Relaxed point defects in InTeBi (Pbam)

Each is one defect in a periodic cell, named by the atoms that it adds and removes. Nearby atoms may have rearranged, and its site needn't be the most stable one. Unless it was free, the lattice is the bulk crystal's, which may come from another functional.

In in place of one Te atom (Bi24In25Te23, charge +2, atomic moments summing to 0.7 μB), loosely relaxed in r2SCAN+rVV10:
72
Lattice="0 10.8934 0 0 0 13.1674 17.4941 0 0" pbc="T T T"
Bi 1.861 0.76 0.023
In 4.43 2.141 0.049
Bi 10.624 4.772 0.003
Bi 7.17 6.09 0.032
Te 1.79 6.387 0.046
Te 6.802 0.607 0.232
In 10.826 0.93 2.166
Te 13.619 1.531 2.187
Bi 0.331 2.249 2.198
Bi 9.115 3.253 2.169
Te 4.891 3.949 2.223
In 2.109 4.536 2.23
In 15.404 6.322 2.182
Te 12.643 6.978 2.171
Bi 8.509 7.704 2.232
Bi 16.932 8.782 2.194
In 2.594 9.28 2.15
In 6.193 9.488 2.331
Te 6.908 0.702 4.286
Te 1.904 6.466 4.35
Bi 1.857 0.741 4.354
In 4.446 2.105 4.388
In 13.175 3.346 4.384
Te 15.786 4.563 4.393
Bi 10.595 4.748 4.379
Bi 7.165 6.075 4.405
In 4.605 7.562 4.35
In 13.082 8.769 4.392
Te 10.512 10.002 4.364
Bi 15.586 10.292 4.454
Bi 9.078 3.234 6.539
Te 3.915 9.356 6.545
In 10.821 0.934 6.557
Te 13.607 1.538 6.587
Bi 0.399 2.217 6.606
Te 4.916 3.926 6.571
In 2.143 4.565 6.574
In 15.451 6.423 6.572
Te 12.654 6.95 6.583
Bi 17.161 8.762 6.575
In 6.697 9.972 6.622
Bi 8.48 7.681 6.65
Te 15.769 4.553 8.749
In 4.38 7.533 8.741
Bi 1.916 0.709 8.789
Te 7.01 0.885 8.843
In 4.458 2.167 8.796
In 13.144 3.372 8.773
Bi 10.54 4.74 8.764
Bi 6.965 6.139 8.78
Te 1.768 6.354 8.772
In 13.118 8.789 8.762
Te 10.535 10.022 8.765
Bi 15.656 10.259 8.77
Bi 0.363 2.203 10.934
In 15.468 6.419 10.939
Te 12.672 6.948 10.939
In 10.824 0.952 10.962
Te 13.616 1.544 10.959
Bi 9.09 3.26 11.001
Te 4.893 3.954 11.028
In 2.105 4.539 10.979
Bi 8.455 7.679 10.952
Bi 17.163 8.767 10.961
Te 3.867 9.301 10.999
In 6.642 9.943 11.021
In 4.51 7.343 13.02
Te 15.803 4.568 13.131
In 13.085 8.776 13.123
Te 10.503 10.004 13.136
Bi 15.595 10.292 13.097
In 13.195 3.348 13.161

In in place of one Te atom (Bi24In25Te23, charge -2, atomic moments summing to 0.6 μB), relaxed in r2SCAN+rVV10:
72
Lattice="0 10.8934 0 0 0 13.1674 17.4941 0 0" pbc="T T T"
In 7.343 1.061 0.017
Te 1.794 6.357 0
Bi 15.759 10.247 0.007
Bi 9.01 3.186 2.088
In 6.968 10.06 2.075
In 10.814 0.933 2.16
Te 13.598 1.561 2.189
Bi 0.338 2.169 2.182
Te 4.804 3.916 2.202
In 2.053 4.499 2.191
In 15.422 6.418 2.199
Te 12.642 7.003 2.178
Bi 8.392 7.491 2.242
Bi 17.186 8.714 2.213
Te 4.09 9.423 2.185
Bi 1.847 0.65 4.357
In 4.406 2.078 4.354
In 13.084 3.378 4.387
Te 15.696 4.582 4.395
Bi 10.504 4.759 4.361
Bi 6.859 6.046 4.409
Te 1.732 6.342 4.396
In 4.352 7.557 4.351
In 13.085 8.807 4.383
Te 10.49 10.029 4.376
Bi 15.647 10.238 4.382
Te 6.991 0.867 4.453
In 10.789 0.976 6.576
Te 13.578 1.556 6.581
Bi 0.358 2.133 6.582
Bi 9.037 3.275 6.582
Te 4.805 3.878 6.576
In 2.038 4.495 6.581
In 15.369 6.418 6.58
Te 12.576 6.997 6.58
Bi 8.366 7.568 6.585
Bi 17.127 8.721 6.576
Te 3.888 9.346 6.574
In 6.677 9.915 6.592
Te 7.005 0.859 8.733
Bi 6.843 6.033 8.736
Bi 1.862 0.65 8.783
In 4.427 2.079 8.803
In 13.077 3.385 8.772
Te 15.693 4.584 8.762
Bi 10.476 4.736 8.831
Te 1.722 6.337 8.77
In 4.342 7.55 8.8
In 13.102 8.821 8.77
Te 10.505 10.033 8.769
Bi 15.67 10.243 8.787
Bi 8.382 7.47 10.913
In 10.812 0.931 10.992
Te 13.591 1.562 10.971
Bi 0.345 2.166 10.965
Te 4.816 3.928 10.958
In 2.058 4.498 10.974
In 15.431 6.429 10.958
Te 12.652 7.013 10.971
Bi 17.198 8.725 10.952
Te 4.09 9.411 10.963
Bi 8.973 3.149 11.119
In 6.964 10.045 11.129
Bi 1.874 0.714 13.152
In 4.629 1.922 13.154
In 13.115 3.381 13.163
Te 15.722 4.595 13.157
Bi 10.532 4.778 13.163
Bi 6.896 6.068 13.165
In 4.402 7.598 13.161
In 13.176 8.847 13.161
Te 10.542 9.969 13.16

Te in place of one Bi atom (Bi23In24Te25, charge -1), relaxed in r2SCAN+rVV10:
72
Lattice="0 10.8934 0 0 0 13.1674 17.4941 0 0" pbc="T T T"
Te 6.959 0.906 0
In 13.069 3.325 0.01
Te 15.683 4.499 0.004
Bi 10.474 4.756 0.011
Bi 15.672 10.223 0.009
In 4.407 6.982 0.124
In 1.942 4.497 2.133
In 10.814 0.982 2.184
Te 13.604 1.477 2.237
Bi 0.348 2.082 2.205
Bi 9.031 3.255 2.22
Te 4.781 4.017 2.152
In 15.413 6.366 2.158
Te 12.625 6.987 2.179
Bi 17.135 8.693 2.205
Te 3.884 9.31 2.153
In 6.607 9.978 2.193
Bi 8.582 7.84 2.328
In 4.376 2.162 4.336
Bi 6.936 6.167 4.301
In 4.334 7.552 4.345
Bi 1.896 0.61 4.379
Te 6.956 0.894 4.407
In 13.141 3.334 4.379
Te 15.722 4.574 4.389
Bi 10.581 4.775 4.371
Te 1.739 6.306 4.382
In 13.102 8.795 4.38
Te 10.496 10.029 4.383
Bi 15.659 10.219 4.407
In 10.793 1.007 6.562
Te 13.588 1.536 6.588
Bi 0.377 2.099 6.591
Bi 9.069 3.325 6.579
Te 4.848 3.958 6.566
In 2.041 4.462 6.567
In 15.414 6.401 6.59
Te 12.625 6.987 6.584
Bi 8.398 7.641 6.56
Bi 17.158 8.701 6.584
Te 3.886 9.292 6.604
In 6.641 9.955 6.595
Te 10.523 10.047 8.748
Bi 1.914 0.623 8.789
Te 6.95 0.899 8.786
In 4.385 2.184 8.811
In 13.139 3.337 8.804
Te 15.726 4.566 8.778
Bi 10.577 4.772 8.802
Bi 6.97 6.157 8.807
Te 1.75 6.279 8.775
In 4.353 7.509 8.835
In 13.121 8.794 8.784
Bi 15.673 10.222 8.785
Bi 8.648 7.857 10.757
Te 13.611 1.483 10.95
Bi 9.036 3.26 10.948
In 10.822 0.992 10.962
Bi 0.345 2.088 10.959
Te 4.78 4.02 11.01
In 1.949 4.496 11.031
In 15.431 6.362 11.012
Te 12.639 6.982 10.978
Bi 17.147 8.695 10.975
In 6.631 9.952 10.984
Te 3.938 9.189 11.083
Te 7.546 6.45 13.094
Te 10.525 10.043 13.148
Bi 1.873 0.625 13.157
In 4.37 2.153 13.163
Te 1.419 6.305 13.166
In 13.115 8.807 13.162

Te in place of one In atom (Bi24In23Te25, charge +1), relaxed in r2SCAN+rVV10:
72
Lattice="0 10.8934 0 0 0 13.1674 17.4941 0 0" pbc="T T T"
Te 6.907 0.893 0.033
Bi 10.487 4.762 0.017
Te 4.507 7.352 0.101
Te 4.781 4.046 2.119
In 1.944 4.494 2.132
In 10.793 0.974 2.175
Te 13.565 1.569 2.181
Bi 0.359 2.064 2.225
Bi 9.037 3.267 2.218
In 15.406 6.405 2.187
Te 12.619 6.98 2.177
Bi 17.122 8.731 2.188
In 6.622 9.987 2.249
Bi 8.48 7.768 2.291
Te 3.792 9.371 2.299
Bi 2.074 0.601 4.28
In 4.482 2.238 4.349
Bi 6.93 6.144 4.344
Te 7.003 0.915 4.434
In 13.126 3.376 4.379
Te 15.731 4.57 4.376
Bi 10.559 4.796 4.385
Te 1.705 6.262 4.407
In 13.088 8.796 4.372
Te 10.509 10.048 4.377
Bi 15.625 10.25 4.381
In 4.309 7.466 4.458
Bi 8.419 7.648 6.548
In 10.826 1.001 6.554
Te 13.61 1.569 6.57
Bi 0.494 1.926 6.608
Bi 9.088 3.305 6.587
Te 4.861 3.971 6.603
In 2.039 4.408 6.574
In 15.421 6.416 6.558
Te 12.63 6.978 6.567
Bi 17.127 8.751 6.566
In 6.656 9.952 6.611
Te 3.886 9.293 6.667
Te 15.752 4.571 8.74
Te 10.523 10.051 8.729
Te 6.975 0.888 8.815
In 4.434 2.185 8.822
In 13.151 3.359 8.779
Bi 10.587 4.777 8.798
Bi 7.046 6.111 8.778
Te 1.736 6.265 8.754
In 4.391 7.34 8.751
In 13.096 8.793 8.76
Bi 15.628 10.253 8.769
Bi 1.994 0.577 8.874
Bi 8.602 7.764 10.836
In 10.811 0.964 10.949
Bi 0.298 2.091 10.933
Bi 9.059 3.26 10.949
In 15.43 6.409 10.947
Te 13.584 1.556 10.979
Te 4.769 4.023 11.013
In 1.947 4.469 10.991
Te 12.635 6.976 10.953
Bi 17.132 8.747 10.952
In 6.738 9.957 11.011
Te 3.971 9.095 11.118
Bi 1.819 0.642 13.13
Te 15.705 4.578 13.15
Te 1.324 6.236 13.134
Bi 7.32 6.239 13.092
In 13.088 8.79 13.15
Te 10.502 10.033 13.144
In 4.328 2.157 13.156
In 13.105 3.405 13.159
Bi 15.633 10.234 13.165

Te in place of one In atom (Bi24In23Te25, charge -1), relaxed in r2SCAN+rVV10:
72
Lattice="0 10.8934 0 0 0 13.1674 17.4941 0 0" pbc="T T T"
Te 6.981 0.887 0.006
In 4.356 2.035 0.03
Bi 10.506 4.741 0.002
Te 1.401 6.23 0.024
Bi 7.379 6.217 0.082
Te 4.582 7.065 0.398
In 1.976 4.426 2.147
In 15.42 6.429 2.148
Te 4.03 9.252 2.089
In 10.817 0.963 2.183
Te 13.592 1.551 2.17
Bi 0.328 2.048 2.187
Bi 9.054 3.25 2.209
Te 4.774 3.801 2.25
Te 12.631 7.019 2.159
Bi 17.144 8.747 2.171
In 6.807 9.972 2.217
Bi 8.613 7.726 2.381
In 13.147 3.382 4.349
Te 15.731 4.617 4.345
Bi 1.851 0.548 4.361
In 4.361 2.025 4.426
Bi 10.583 4.798 4.36
Bi 6.947 6.113 4.367
Te 1.77 6.294 4.351
In 4.368 7.493 4.369
In 13.112 8.809 4.373
Te 10.536 10.063 4.412
Bi 15.651 10.253 4.38
Te 6.975 0.859 4.46
Bi 0.339 2.136 6.503
In 10.836 1.033 6.577
Te 13.616 1.603 6.569
Bi 9.083 3.328 6.561
Te 4.851 3.913 6.572
In 2.058 4.463 6.57
In 15.427 6.424 6.561
Te 12.639 6.998 6.57
Bi 17.156 8.738 6.554
Te 3.885 9.296 6.559
In 6.657 9.915 6.649
Bi 8.345 7.563 6.662
Bi 1.914 0.663 8.71
Te 10.533 10.06 8.726
Te 7.015 0.897 8.799
In 4.435 2.135 8.83
In 13.12 3.409 8.767
Te 15.733 4.586 8.751
Bi 10.548 4.823 8.783
Te 1.737 6.269 8.786
In 13.126 8.828 8.758
Bi 15.69 10.25 8.77
Bi 6.822 6.132 8.879
In 4.28 7.618 8.885
Te 3.783 9.622 10.809
In 10.797 0.983 10.939
Te 13.575 1.561 10.934
Bi 0.336 2.084 10.909
Bi 9.042 3.278 10.931
Te 12.639 7.002 10.947
Bi 8.467 7.765 10.878
In 1.963 4.474 11.034
In 15.431 6.414 10.957
Bi 17.171 8.721 10.956
In 6.548 9.927 11.002
Te 4.776 3.947 11.072
Bi 1.823 0.583 13.12
In 13.119 3.397 13.136
Te 15.71 4.575 13.138
In 13.11 8.825 13.134
Te 10.512 10.042 13.135
Bi 15.664 10.251 13.139

Te in place of one In atom (Bi24In23Te25, charge -3), relaxed in r2SCAN+rVV10:
72
Lattice="0 10.8934 0 0 0 13.1674 17.4941 0 0" pbc="T T T"
Te 6.96 0.866 0.014
In 4.378 2.096 0.005
Bi 10.613 4.706 0.004
Te 1.517 6.346 0.036
Bi 15.708 10.245 0
In 1.974 4.506 2.146
In 6.507 9.868 2.146
In 10.821 0.952 2.215
Te 13.612 1.52 2.232
Bi 0.372 2.086 2.231
Bi 9.081 3.257 2.193
Te 4.783 3.924 2.195
In 15.415 6.42 2.151
Te 12.631 7.047 2.179
Bi 17.187 8.699 2.175
Bi 8.487 7.763 2.345
Te 3.741 9.517 2.268
In 4.406 2.067 4.33
Bi 6.823 6.129 4.316
In 4.285 7.626 4.292
Bi 1.887 0.604 4.427
Te 6.984 0.807 4.386
In 13.129 3.414 4.367
Te 15.725 4.62 4.355
Bi 10.553 4.825 4.366
Te 1.745 6.288 4.413
In 13.152 8.845 4.394
Te 10.545 10.044 4.43
Bi 15.731 10.236 4.4
Bi 0.248 2.207 6.515
In 10.842 1.04 6.568
Te 13.627 1.613 6.569
Bi 9.062 3.317 6.558
Te 4.83 3.84 6.605
In 2.062 4.438 6.62
In 15.434 6.424 6.583
Te 12.648 7.019 6.582
Bi 8.302 7.519 6.604
Bi 17.206 8.708 6.581
Te 3.895 9.281 6.624
In 6.66 9.909 6.602
Bi 1.78 0.656 8.667
Te 10.527 10.057 8.707
Te 7.026 0.853 8.769
In 13.122 3.391 8.786
Te 15.717 4.596 8.792
Bi 10.546 4.803 8.783
Te 1.738 6.287 8.826
In 13.146 8.867 8.766
Bi 15.743 10.246 8.778
In 4.374 2.01 8.902
Bi 6.817 6.13 8.87
In 4.284 7.625 8.993
Bi 8.53 7.761 10.814
Te 3.791 9.698 10.842
In 10.806 0.957 10.936
Te 13.603 1.498 10.921
Bi 0.337 2.092 10.959
Bi 9.075 3.267 10.962
Te 4.749 3.935 10.999
In 15.406 6.418 10.986
Te 12.624 7.047 10.97
Bi 17.186 8.697 10.979
In 6.573 9.901 11.002
In 1.944 4.497 11.087
Te 4.776 6.722 13.046
Bi 1.861 0.611 13.163
In 13.184 3.306 13.151
Te 15.739 4.562 13.151
Bi 7.527 6.103 13.15
In 13.124 8.864 13.16
Te 10.512 10.044 13.158

Te in place of one In atom (Bi24In23Te25, charge -5), loosely relaxed in r2SCAN+rVV10:
72
Lattice="0 10.8934 0 0 0 13.1674 17.4941 0 0" pbc="T T T"
In 13.178 3.332 0.003
Bi 10.584 4.704 0.035
Te 1.515 6.326 0.016
In 13.21 8.97 0.048
Te 10.4 9.991 0.012
Bi 16.076 10.267 0.002
In 4.381 1.845 0.059
In 2.023 4.498 2.135
In 6.627 9.931 2.094
In 10.788 0.918 2.174
Te 13.593 1.501 2.22
Bi 9.066 3.247 2.23
Te 4.82 3.965 2.178
In 15.378 6.431 2.151
Te 12.589 6.932 2.239
Bi 17.267 8.618 2.245
Te 3.831 9.703 2.169
Bi 0.283 2.181 2.283
Bi 8.531 7.756 2.346
In 4.301 7.692 4.135
In 4.416 2.09 4.271
Bi 6.82 6.142 4.3
Bi 1.879 0.64 4.387
Te 7.002 0.824 4.388
In 13.12 3.399 4.362
Te 15.715 4.626 4.369
Bi 10.542 4.804 4.405
Te 1.773 6.298 4.401
In 13.118 8.789 4.37
Te 10.538 10.052 4.443
Bi 15.694 10.206 4.362
Bi 0.261 2.205 6.506
In 10.796 1.055 6.59
Te 13.598 1.593 6.585
Bi 9.003 3.319 6.595
Te 4.846 3.817 6.599
In 2.089 4.443 6.605
In 15.41 6.436 6.581
Te 12.623 7.02 6.602
Bi 8.318 7.499 6.619
Bi 17.17 8.731 6.577
Te 3.909 9.306 6.562
In 6.687 9.89 6.578
Bi 1.789 0.664 8.666
Te 10.522 10.069 8.739
Te 7.023 0.83 8.764
In 13.114 3.361 8.82
Te 15.695 4.612 8.782
Bi 10.557 4.801 8.804
Te 1.757 6.299 8.804
In 13.111 8.807 8.836
Bi 15.704 10.211 8.815
In 4.384 2.022 8.915
Bi 6.753 6.125 8.87
In 4.273 7.702 8.971
Bi 0.216 2.199 10.809
Bi 8.516 7.726 10.795
Bi 17.259 8.625 10.92
Te 3.815 9.734 10.889
In 10.776 0.918 11.022
Te 13.581 1.475 10.972
Bi 9.077 3.259 10.973
Te 4.769 3.912 11.014
In 15.363 6.435 11.005
Te 12.578 6.97 10.984
In 6.616 9.918 11.038
In 1.991 4.483 11.062
Bi 1.512 0.687 13.094
Te 7.185 0.888 13.149
Te 4.765 6.747 13.096
Te 15.746 4.558 13.161
Bi 7.517 6.111 13.163

Te in place of one In atom (Bi24In23Te25, charge -2, atomic moments summing to 0.6 μB), relaxed in r2SCAN+rVV10:
72
Lattice="0 10.8934 0 0 0 13.1674 17.4941 0 0" pbc="T T T"
Te 6.961 0.878 0.024
In 4.368 2.086 0.034
Bi 10.586 4.721 0.004
Bi 7.478 6.136 0
Te 1.463 6.305 0.04
Te 4.715 6.86 0.079
Te 3.834 9.333 2.131
In 10.819 0.956 2.196
Te 13.605 1.531 2.211
Bi 0.362 2.075 2.223
Bi 9.077 3.26 2.197
Te 4.777 3.883 2.245
In 1.974 4.484 2.158
In 15.42 6.418 2.157
Te 12.634 7.03 2.171
Bi 17.167 8.718 2.18
In 6.591 9.892 2.168
Bi 8.52 7.744 2.356
Bi 6.864 6.127 4.345
In 4.302 7.566 4.312
Bi 1.908 0.55 4.366
Te 6.971 0.817 4.4
In 4.395 2.059 4.389
In 13.138 3.397 4.364
Te 15.729 4.614 4.361
Bi 10.57 4.818 4.363
Te 1.737 6.288 4.408
In 13.13 8.824 4.384
Te 10.537 10.048 4.415
Bi 15.691 10.24 4.394
Bi 0.314 2.136 6.496
In 10.832 1.034 6.564
Te 13.618 1.6 6.571
Bi 9.072 3.326 6.556
Te 4.843 3.893 6.595
In 2.052 4.438 6.607
In 15.429 6.419 6.578
Te 12.643 7.008 6.578
Bi 8.311 7.557 6.624
Bi 17.179 8.718 6.575
Te 3.878 9.3 6.582
In 6.646 9.927 6.621
Bi 1.87 0.667 8.711
Te 10.532 10.06 8.714
Te 7.023 0.886 8.791
In 13.122 3.388 8.778
Te 15.724 4.582 8.769
Bi 10.55 4.806 8.785
Te 1.734 6.281 8.809
In 13.134 8.843 8.763
Bi 15.71 10.247 8.778
In 4.419 2.09 8.856
Bi 6.811 6.151 8.87
In 4.273 7.643 8.935
Bi 8.509 7.774 10.83
Te 3.788 9.676 10.832
In 10.805 0.966 10.939
Te 13.594 1.521 10.929
Bi 0.333 2.103 10.934
Bi 9.067 3.272 10.957
Te 4.764 3.955 11.045
In 15.426 6.407 10.974
Te 12.64 7.026 10.963
Bi 17.18 8.707 10.967
In 6.565 9.92 11.009
In 1.95 4.5 11.072
Bi 1.84 0.62 13.145
In 13.168 3.34 13.148
Te 10.513 10.039 13.146
Te 15.733 4.563 13.152
In 13.121 8.848 13.153
Bi 15.694 10.247 13.158

Te in place of one Bi atom (Bi47In48Te49, charge +1), relaxed in r2SCAN+rVV10:
144
Lattice="0 10.8934 -13.1674 0 10.8934 13.1674 17.4941 0 0" pbc="T T T"
Te 3.87 9.319 -10.979
In 6.656 9.903 -10.965
In 10.814 11.885 -10.979
Te 13.597 12.474 -10.966
In 4.333 7.508 -8.784
In 13.095 8.838 -8.787
Te 10.501 10.058 -8.784
Bi 15.651 10.26 -8.77
Bi 1.818 11.525 -8.788
Te 6.974 11.737 -8.774
In 4.378 12.936 -8.78
In 13.135 14.283 -8.77
In 15.419 6.44 -6.582
Te 12.634 7.029 -6.59
Bi 8.388 7.597 -6.576
Bi 17.144 8.754 -6.577
Te 3.864 9.328 -6.593
In 6.652 9.906 -6.584
In 10.815 11.881 -6.589
Te 13.597 12.472 -6.576
Bi 0.325 13.044 -6.603
Bi 9.092 14.198 -6.584
Te 4.855 14.798 -6.616
In 2.052 15.354 -6.588
Te 15.73 4.612 -4.386
Bi 10.581 4.814 -4.401
Bi 6.885 6.086 -4.384
Te 1.742 6.289 -4.388
In 4.326 7.512 -4.408
In 13.095 8.84 -4.396
Te 10.5 10.059 -4.386
Bi 15.651 10.264 -4.383
Bi 1.833 11.557 -4.412
Te 6.979 11.743 -4.391
In 4.396 12.976 -4.386
In 13.139 14.285 -4.38
Te 15.729 15.506 -4.386
Bi 10.581 15.706 -4.394
Bi 6.887 16.978 -4.38
Te 1.742 17.181 -4.396
Bi 0.324 2.152 -2.187
Bi 9.092 3.308 -2.202
In 2.05 4.462 -2.196
In 15.415 6.442 -2.192
Te 12.63 7.025 -2.205
Bi 8.38 7.596 -2.184
Bi 17.136 8.759 -2.186
Te 3.854 9.338 -2.217
In 6.639 9.904 -2.221
In 10.817 11.887 -2.191
Te 13.601 12.472 -2.186
Bi 0.33 13.049 -2.211
Bi 9.091 14.203 -2.195
Te 4.851 14.78 -2.187
In 2.057 15.36 -2.196
In 15.418 17.334 -2.19
Te 12.633 17.921 -2.201
Bi 8.389 18.487 -2.191
Bi 17.144 19.648 -2.188
Te 4.853 3.906 -2.144
In 4.259 7.506 -0.054
Bi 1.818 0.632 -0.005
Te 6.973 0.842 0.009
In 4.378 2.043 0.019
In 13.134 3.389 0.005
Te 15.721 4.614 0.005
Bi 10.581 4.816 -0.007
Bi 6.819 6.064 -0.046
Te 1.702 6.281 0.001
In 13.087 8.836 -0.007
Te 10.498 10.058 0
Bi 15.639 10.265 0.006
Bi 1.804 11.543 -0.004
Te 6.97 11.716 0.001
In 4.362 12.972 0.008
In 13.14 14.287 0.008
Te 15.73 15.506 0.003
Bi 10.585 15.712 -0.009
Bi 6.895 16.982 0.009
Te 1.739 17.184 -0.003
In 4.333 18.396 -0.002
In 13.093 19.732 -0.006
Te 10.498 20.949 -0.004
Bi 15.651 21.153 0.007
Bi 0.318 2.135 2.189
Bi 9.091 3.309 2.191
Te 4.83 3.875 2.203
In 2.043 4.446 2.192
In 15.402 6.442 2.198
Te 12.617 7.026 2.187
Te 8.079 7.619 2.2
Bi 17.128 8.758 2.2
Te 3.834 9.268 2.188
In 6.537 10.009 2.205
In 10.817 11.893 2.189
Te 13.601 12.474 2.202
Bi 0.317 13.056 2.19
Bi 9.091 14.211 2.189
Te 4.845 14.776 2.204
In 2.052 15.362 2.194
In 15.417 17.333 2.198
Te 12.631 17.918 2.187
Bi 8.39 18.487 2.201
Bi 17.143 19.646 2.201
Te 15.722 4.613 4.391
Bi 10.581 4.814 4.385
Bi 6.819 6.071 4.45
Te 1.7 6.281 4.383
In 4.257 7.508 4.433
In 13.087 8.837 4.38
Te 10.499 10.061 4.381
Bi 15.641 10.263 4.399
Bi 1.805 11.542 4.381
Te 6.973 11.723 4.403
In 4.361 12.973 4.402
In 13.14 14.289 4.394
Te 15.732 15.504 4.393
Bi 10.583 15.712 4.381
Bi 6.894 16.985 4.4
Te 1.741 17.186 4.39
In 15.417 6.441 6.588
Te 12.633 7.028 6.58
Bi 8.381 7.6 6.586
Bi 17.138 8.759 6.589
Te 3.853 9.34 6.596
In 6.639 9.907 6.623
In 10.815 11.886 6.574
Te 13.597 12.475 6.589
Bi 0.331 13.048 6.59
Bi 9.089 14.204 6.576
Te 4.852 14.782 6.596
In 2.058 15.36 6.581
In 4.326 7.51 8.785
In 13.096 8.84 8.773
Te 10.5 10.056 8.77
Bi 15.651 10.264 8.789
Bi 1.834 11.556 8.789
Te 6.978 11.744 8.795
In 4.396 12.977 8.793
In 13.139 14.287 8.783
Te 3.867 9.322 10.974
In 6.654 9.904 10.988
In 10.814 11.881 10.97
Te 13.597 12.472 10.977

Bi in place of one Te atom (Bi49In48Te47, charge -1), relaxed in r2SCAN+rVV10:
144
Lattice="0 10.8934 -13.1674 0 10.8934 13.1674 17.4941 0 0" pbc="T T T"
In 6.746 9.991 -11.086
Te 3.947 9.333 -10.985
In 10.834 11.877 -10.98
Te 13.618 12.475 -10.963
In 4.38 7.521 -8.808
In 13.111 8.839 -8.79
Te 10.519 10.053 -8.786
Bi 15.669 10.259 -8.778
Bi 1.872 11.539 -8.802
Te 7.003 11.726 -8.759
In 4.431 12.966 -8.796
In 13.145 14.286 -8.768
In 15.429 6.439 -6.583
Te 12.644 7.028 -6.595
Bi 8.413 7.595 -6.577
Bi 17.16 8.752 -6.583
Te 3.903 9.322 -6.598
In 6.687 9.911 -6.589
In 10.824 11.884 -6.593
Te 13.611 12.468 -6.578
Bi 0.367 13.039 -6.608
Bi 9.095 14.196 -6.589
Te 4.871 14.772 -6.584
In 2.088 15.359 -6.593
Te 15.737 4.613 -4.387
Bi 10.591 4.819 -4.416
Bi 6.915 6.082 -4.387
Te 1.753 6.31 -4.414
In 4.357 7.504 -4.412
In 13.105 8.837 -4.399
Te 10.514 10.055 -4.395
Bi 15.665 10.256 -4.385
Bi 1.855 11.538 -4.407
Te 6.997 11.734 -4.384
In 4.411 12.962 -4.392
In 13.145 14.287 -4.385
Te 15.74 15.503 -4.386
Bi 10.586 15.703 -4.395
Bi 6.92 16.97 -4.397
Te 1.774 17.186 -4.399
Bi 0.36 2.139 -2.199
Bi 9.095 3.292 -2.217
Te 4.836 3.923 -2.211
In 2.064 4.467 -2.218
In 15.425 6.437 -2.19
Te 12.639 7.025 -2.203
Bi 8.408 7.588 -2.198
Bi 17.155 8.75 -2.187
Te 3.9 9.317 -2.211
In 6.685 9.905 -2.198
In 10.825 11.89 -2.203
Te 13.613 12.471 -2.189
Bi 0.364 13.046 -2.209
Bi 9.097 14.202 -2.194
Te 4.875 14.769 -2.192
In 2.09 15.363 -2.205
In 15.434 17.337 -2.192
Te 12.647 17.915 -2.198
Bi 8.4 18.493 -2.228
Bi 17.176 19.642 -2.191
Bi 1.9 0.675 -0.016
Bi 7.244 1.042 -0.006
In 4.526 2.02 -0.01
In 13.137 3.388 0.008
Te 15.729 4.611 0.006
Bi 10.571 4.794 -0.01
Bi 6.911 6.08 -0.004
Te 1.758 6.288 -0.009
In 4.353 7.498 -0.019
In 13.103 8.836 -0.006
Te 10.515 10.061 -0.005
Bi 15.66 10.257 0.009
Bi 1.851 11.536 -0.012
Te 6.997 11.73 0.001
In 4.409 12.958 0.001
In 13.146 14.287 0.008
Te 15.741 15.504 0.004
Bi 10.59 15.714 -0.01
Bi 6.947 17 0.004
Te 1.788 17.189 -0.01
In 4.388 18.421 -0.016
In 13.128 19.734 -0.007
Te 10.531 20.939 -0.005
Bi 15.691 21.15 0.006
Bi 0.36 2.136 2.174
Bi 9.095 3.291 2.202
Te 4.839 3.915 2.202
In 2.069 4.458 2.191
In 15.425 6.438 2.201
Te 12.638 7.023 2.189
Bi 8.41 7.584 2.188
Bi 17.154 8.751 2.203
Te 3.9 9.308 2.182
In 6.684 9.898 2.192
In 10.825 11.892 2.191
Te 13.613 12.471 2.205
Bi 0.362 13.046 2.186
Bi 9.097 14.205 2.183
Te 4.875 14.768 2.194
In 2.09 15.362 2.183
In 15.434 17.339 2.198
Te 12.648 17.917 2.185
Bi 8.404 18.495 2.223
Bi 17.176 19.644 2.202
Te 15.74 4.61 4.393
Bi 10.596 4.818 4.395
Bi 6.921 6.081 4.39
Te 1.759 6.298 4.389
In 4.36 7.495 4.382
In 13.102 8.836 4.385
Te 10.513 10.058 4.383
Bi 15.661 10.256 4.402
Bi 1.852 11.539 4.384
Te 6.995 11.727 4.38
In 4.41 12.961 4.394
In 13.144 14.288 4.398
Te 15.74 15.503 4.391
Bi 10.585 15.706 4.377
Bi 6.922 16.977 4.4
Te 1.778 17.191 4.373
In 15.428 6.438 6.587
Te 12.641 7.022 6.578
Bi 8.412 7.594 6.577
Bi 17.159 8.749 6.594
Te 3.899 9.312 6.569
In 6.682 9.907 6.586
In 10.821 11.885 6.582
Te 13.608 12.472 6.593
Bi 0.363 13.046 6.582
Bi 9.092 14.197 6.576
Te 4.866 14.774 6.585
In 2.084 15.366 6.569
In 4.377 7.514 8.78
In 13.109 8.836 8.774
Te 10.516 10.052 8.773
Bi 15.67 10.256 8.792
Bi 1.864 11.54 8.771
Te 6.997 11.728 8.751
In 4.424 12.968 8.796
In 13.142 14.289 8.784
Te 3.946 9.331 10.952
In 10.832 11.876 10.968
Te 13.616 12.476 10.978
In 6.745 9.991 11.077
